Relaxed structures: FePt8

Films of FePt8 were cut with (100) or (110) faces. Each has the bulk's composition, and bare surfaces. Indices refer to the conventional cell of the ordered crystal (I4/mmm). On the cubic axes of the simpler crystal in which Fe and Pt aren't told apart, (100) is of the type {110} and (110) is of the type {100}. The in-plane lattice was held at the bulk's, and all atoms relaxed.

The (100) surface of FePt8 (I4/mmm), 8.3 Å film, spin-polarized, relaxed in r2SCAN:
18
Lattice="3.9006 0 0 0 8.3238 0 0 0 19.9513" pbc="T T F"
Pt 0 0 6.63
Pt 0 2.832 6.582
Pt 0 5.492 6.582
Fe 1.95 4.162 7.794
Pt 1.95 1.407 7.894
Pt 1.95 6.917 7.894
Pt 0 2.8 9.214
Pt 0 5.523 9.214
Pt 0 0 9.391
Pt 1.95 4.162 10.56
Pt 1.95 1.362 10.738
Pt 1.95 6.962 10.738
Pt 0 2.755 12.057
Pt 0 5.569 12.057
Fe 0 0 12.158
Pt 1.95 4.162 13.321
Pt 1.95 1.33 13.369
Pt 1.95 6.994 13.369

The (100) surface of FePt8 (I4/mmm), 8.3 Å film, spin-polarized, relaxed in PBEsol:
18
Lattice="3.8829 0 0 0 8.2599 0 0 0 19.9513" pbc="T T F"
Pt 0 0 6.644
Pt 0 2.814 6.619
Pt 0 5.446 6.619
Fe 1.941 4.13 7.818
Pt 1.941 1.4 7.895
Pt 1.941 6.859 7.895
Pt 0 2.779 9.243
Pt 0 5.481 9.243
Pt 0 0 9.384
Pt 1.941 4.13 10.567
Pt 1.941 1.351 10.709
Pt 1.941 6.909 10.709
Fe 0 0 12.133
Pt 0 2.729 12.056
Pt 0 5.53 12.056
Pt 1.941 1.316 13.333
Pt 1.941 4.13 13.308
Pt 1.941 6.944 13.333

The (110) surface of FePt8 (I4/mmm), 11.7 Å film, spin-polarized, relaxed in r2SCAN:
18
Lattice="6.2005 0.0061 0 -1.2305 3.7014 0 0 0 22.6795" pbc="T T F"
Pt 0 0 6.511
Pt 3.753 1.248 6.537
Pt 1.217 2.46 6.537
Fe -0.615 1.851 8.345
Pt 1.814 0.603 8.41
Pt 3.156 3.105 8.41
Pt 0 0 10.305
Pt 3.757 1.249 10.337
Pt 1.213 2.459 10.337
Pt 1.829 0.608 12.342
Pt 3.141 3.1 12.342
Pt -0.615 1.851 12.374
Fe 0 0 14.335
Pt 3.772 1.254 14.27
Pt 1.198 2.454 14.27
Pt 1.832 0.609 16.142
Pt 3.138 3.098 16.142
Pt -0.615 1.851 16.169

The (110) surface of FePt8 (I4/mmm), 11.7 Å film, spin-polarized, relaxed in PBEsol:
18
Lattice="6.1548 0.0002 0 -1.2249 3.6846 0 0 0 22.6795" pbc="T T F"
Pt 0 0 6.552
Pt 3.727 1.239 6.569
Pt 1.203 2.446 6.569
Pt 1.803 0.599 8.429
Fe -0.612 1.842 8.37
Pt 3.127 3.086 8.429
Pt 0 0 10.318
Pt 3.726 1.239 10.343
Pt 1.204 2.446 10.343
Pt 1.817 0.604 12.337
Pt 3.113 3.081 12.337
Pt -0.612 1.842 12.361
Fe 0 0 14.309
Pt 3.74 1.243 14.251
Pt 1.19 2.442 14.251
Pt 1.816 0.604 16.11
Pt -0.612 1.842 16.127
Pt 3.114 3.081 16.11
